Relaxed structures from a DFT study of Ag on Cu's site at the 1/2⟨110⟩ 60° dislocation in Cu (Fm-3m)

They can include metastable forms and reference structures, such as a clean host or a free molecule. Learned potentials proposed many of the starting structures, and made any amorphous part.

The defect in the perfect supercell (AgCu242), relaxed in PBEsol with the first 39 atoms held:
243
Lattice="19.6389 0 1.2598 10.9105 18.5157 1.2598 0 0 7.559" pbc="T T T"
Cu 6.546 6.172 1.26
Cu 8.001 8.229 1.26
Cu 7.274 4.115 2.52
Cu 8.728 6.172 2.52
Cu 5.819 8.229 2.52
Cu 10.183 8.229 2.52
Cu 23.276 8.229 2.52
Cu 16.002 10.287 2.52
Cu 20.366 10.287 2.52
Cu 17.457 12.344 2.52
Cu 18.912 14.401 2.52
Cu 6.546 6.172 3.78
Cu 8.001 8.229 3.78
Cu 18.184 10.287 3.78
Cu 19.639 12.344 3.78
Cu 7.274 4.115 5.039
Cu 8.728 6.172 5.039
Cu 5.819 8.229 5.039
Cu 10.183 8.229 5.039
Cu 23.276 8.229 5.039
Cu 16.002 10.287 5.039
Cu 20.366 10.287 5.039
Cu 17.457 12.344 5.039
Cu 18.912 14.401 5.039
Cu 6.546 6.172 6.299
Cu 8.001 8.229 6.299
Cu 18.184 10.287 6.299
Cu 19.639 12.344 6.299
Cu 7.274 4.115 7.559
Cu 8.728 6.172 7.559
Cu 5.819 8.229 7.559
Cu 10.183 8.229 7.559
Cu 23.276 8.229 7.559
Cu 16.002 10.287 7.559
Cu 20.366 10.287 7.559
Cu 17.457 12.344 7.559
Cu 18.912 14.401 7.559
Cu 18.184 10.287 8.819
Cu 19.639 12.344 8.819
Cu 0.057 -0.001 0.024
Cu 2.205 -0.002 1.264
Cu 6.55 0 1.259
Cu 10.9 -0.001 1.259
Cu 15.219 0.001 1.284
Cu 3.645 2.059 1.26
Cu 8.002 2.058 1.259
Cu 12.36 2.059 1.258
Cu 16.71 2.11 1.283
Cu 5.094 4.116 1.26
Cu 9.455 4.116 1.259
Cu 13.817 4.119 1.258
Cu 10.909 6.173 1.259
Cu 15.271 6.182 1.259
Cu 12.365 8.228 1.259
Cu 9.456 10.282 1.26
Cu 13.82 10.287 1.259
Cu 10.914 12.333 1.259
Cu 12.369 14.396 1.258
Cu 4.377 0 2.519
Cu 8.725 0 2.519
Cu 13.07 0.001 2.524
Cu 1.457 2.056 2.518
Cu 5.825 2.059 2.519
Cu 10.18 2.059 2.518
Cu 14.532 2.068 2.522
Cu 18.911 2.056 2.516
Cu 2.91 4.114 2.519
Cu 11.635 4.117 2.518
Cu 15.993 4.136 2.523
Cu 20.366 4.115 2.519
Cu 4.364 6.172 2.52
Cu 13.09 6.175 2.518
Cu 17.456 6.18 2.521
Cu 21.821 6.172 2.52
Cu 14.545 8.235 2.519
Cu 18.912 8.232 2.52
Cu 7.273 10.284 2.52
Cu 11.64 10.281 2.519
Cu 24.729 10.284 2.52
Cu 8.729 12.335 2.521
Cu 13.095 12.34 2.518
Cu 21.819 12.342 2.52
Cu 26.183 12.336 2.52
Cu 10.192 14.379 2.524
Cu 14.55 14.399 2.518
Cu 23.27 14.397 2.52
Cu 27.639 14.384 2.522
Cu 11.653 16.447 2.523
Cu 29.115 16.405 2.544
Cu 16.006 16.457 2.518
Cu 20.362 16.457 2.52
Cu 24.715 16.451 2.521
Cu 17.457 0 2.56
Cu 2.205 -0.002 3.773
Cu 6.55 0 3.779
Cu 10.898 0 3.779
Cu 15.258 0.005 3.778
Cu 3.645 2.059 3.777
Cu 8.003 2.058 3.779
Cu 12.354 2.062 3.778
Cu 16.719 2.071 3.777
Cu 5.093 4.116 3.779
Cu 9.455 4.116 3.779
Cu 13.812 4.124 3.778
Cu 18.182 4.116 3.778
Cu 10.909 6.172 3.779
Cu 15.27 6.185 3.779
Cu 19.639 6.172 3.779
Cu 12.365 8.228 3.779
Cu 16.729 8.234 3.779
Cu 21.094 8.229 3.779
Cu 9.456 10.281 3.779
Cu 13.82 10.288 3.779
Cu 22.548 10.286 3.78
Cu 10.916 12.331 3.779
Cu 15.276 12.343 3.779
Cu 24.003 12.343 3.779
Cu 12.374 14.392 3.779
Cu 16.73 14.4 3.779
Cu 21.092 14.4 3.78
Cu 25.458 14.401 3.779
Cu 13.831 16.453 3.778
Cu 18.183 16.457 3.779
Cu 22.541 16.456 3.78
Cu 26.914 16.459 3.776
Cu 10.928 18.51 3.777
Cu 0.057 -0.002 5.011
Cu 4.375 0 5.038
Cu 8.725 0 5.039
Cu 13.069 0.001 5.033
Cu 17.457 -0.001 4.995
Cu 1.47 2.063 5.035
Cu 5.824 2.059 5.038
Cu 10.18 2.059 5.04
Cu 14.532 2.068 5.032
Cu 18.911 2.055 5.039
Cu 2.915 4.119 5.038
Cu 11.635 4.117 5.04
Cu 15.993 4.136 5.032
Cu 20.366 4.115 5.038
Cu 4.366 6.173 5.039
Cu 13.09 6.175 5.04
Cu 17.456 6.18 5.037
Cu 21.821 6.173 5.039
Cu 14.545 8.235 5.039
Cu 18.912 8.232 5.039
Cu 7.273 10.284 5.039
Cu 11.64 10.281 5.039
Cu 24.73 10.286 5.039
Cu 8.729 12.335 5.037
Cu 13.095 12.341 5.04
Cu 21.821 12.344 5.039
Cu 26.185 12.343 5.039
Cu 10.192 14.379 5.033
Cu 14.55 14.399 5.04
Cu 23.276 14.401 5.039
Cu 27.642 14.399 5.038
Cu 11.653 16.447 5.033
Cu 29.105 16.444 5.038
Cu 16.005 16.457 5.04
Cu 20.361 16.457 5.039
Cu 24.728 16.459 5.038
Cu 2.203 0.001 6.297
Cu 6.549 0 6.299
Cu 10.9 0 6.298
Cu 15.218 0.001 6.272
Cu 3.646 2.061 6.298
Cu 8.002 2.058 6.299
Cu 12.36 2.059 6.299
Cu 16.709 2.11 6.272
Cu 5.095 4.117 6.299
Cu 9.455 4.116 6.299
Cu 13.817 4.119 6.299
Cu 18.186 4.131 6.295
Cu 10.909 6.173 6.299
Cu 15.271 6.182 6.298
Cu 19.641 6.179 6.298
Cu 12.365 8.229 6.299
Cu 16.729 8.234 6.298
Cu 21.095 8.232 6.299
Cu 9.456 10.282 6.298
Cu 13.82 10.287 6.299
Cu 22.549 10.287 6.299
Cu 10.914 12.333 6.298
Cu 15.276 12.343 6.299
Cu 24.003 12.343 6.299
Cu 12.369 14.396 6.299
Cu 16.731 14.4 6.299
Cu 21.092 14.4 6.298
Cu 25.458 14.4 6.298
Cu 13.825 16.456 6.299
Cu 18.183 16.457 6.299
Cu 22.541 16.456 6.297
Cu 26.913 16.459 6.299
Cu 29.114 16.405 7.532
Cu 4.375 0 7.558
Cu 8.726 0 7.558
Cu 13.072 -0.002 7.558
Ag 17.457 -0.001 7.557
Cu 1.47 2.064 7.56
Cu 5.823 2.059 7.559
Cu 10.181 2.059 7.558
Cu 14.544 2.059 7.557
Cu 18.947 2.107 7.557
Cu 2.915 4.119 7.559
Cu 11.636 4.116 7.558
Cu 15.997 4.135 7.557
Cu 20.378 4.131 7.558
Cu 4.366 6.173 7.559
Cu 13.091 6.174 7.558
Cu 17.457 6.182 7.558
Cu 21.825 6.178 7.559
Cu 14.546 8.233 7.558
Cu 18.912 8.233 7.559
Cu 7.273 10.282 7.559
Cu 11.639 10.282 7.559
Cu 24.729 10.284 7.558
Cu 8.729 12.334 7.559
Cu 13.095 12.342 7.559
Cu 21.819 12.342 7.559
Cu 26.183 12.336 7.558
Cu 10.189 14.38 7.558
Cu 14.55 14.399 7.558
Cu 23.27 14.396 7.558
Cu 27.639 14.383 7.555
Cu 11.642 16.455 7.557
Cu 16.004 16.457 7.558
Cu 20.362 16.457 7.558
Cu 24.715 16.451 7.555
Cu 18.186 4.131 8.82
Cu 19.641 6.179 8.819
Cu 16.729 8.234 8.819
Cu 21.094 8.231 8.819
Cu 22.547 10.285 8.819
Cu 15.276 12.343 8.818
Cu 23.999 12.337 8.819
Cu 16.731 14.4 8.818
Cu 21.091 14.399 8.819
Cu 25.446 14.384 8.818
Cu 26.877 16.408 8.818
Cu 13.825 16.456 8.817
Cu 18.184 16.457 8.818
Cu 22.539 16.455 8.818
